Relaxed point defects in ErCo4B4 (P42/nmc)

Each is one defect in a periodic cell, named by the atoms that it adds and removes. Nearby atoms may have rearranged, and its site needn't be the most stable one. Unless it was free, the lattice is the bulk crystal's, which may come from another functional.

One interstitial H atom (B16Co16Er4H), relaxed in r2SCAN with the lattice free:
37
Lattice="-4.981 4.9933 0 -4.9786 -4.9908 0 4.9798 -0.0012 6.919" pbc="T T T"
B -6.234 -2.124 0.636
B -6.183 -0.375 0.636
B -1.212 -0.376 0.636
B -6.227 2.868 0.636
Co -4.988 -3.714 0.824
Co -7.429 1.216 0.824
Co -2.451 1.218 0.793
Co -4.987 1.275 0.793
Er -3.717 -1.243 1.745
Er -3.721 3.735 1.745
Co -1.247 -2.52 2.676
Co -6.177 0.018 2.674
Co -1.21 0.02 2.676
Co -1.261 2.475 2.674
B -2.845 1.232 2.802
B -4.594 1.26 2.802
B -2.839 -3.766 2.852
B 0.381 1.265 2.852
B -5.337 -1.274 4.094
B -0.358 -1.262 4.098
B -2.099 -1.239 4.098
B -2.102 3.766 4.094
Co -3.742 -0.036 4.221
Co -3.697 2.529 4.221
Co -3.69 -2.48 4.265
Co 1.233 -0.02 4.265
Er -1.239 -3.746 5.198
H -3.72 1.246 5.19
Er -1.218 1.245 5.198
Co 0.035 -1.274 6.135
Co -2.492 -1.227 6.135
Co 2.489 -1.215 6.129
Co 0.032 3.705 6.129
B 1.241 0.37 6.301
B 1.281 2.12 6.301
B 1.289 -2.81 6.431
B -3.747 0.309 6.431
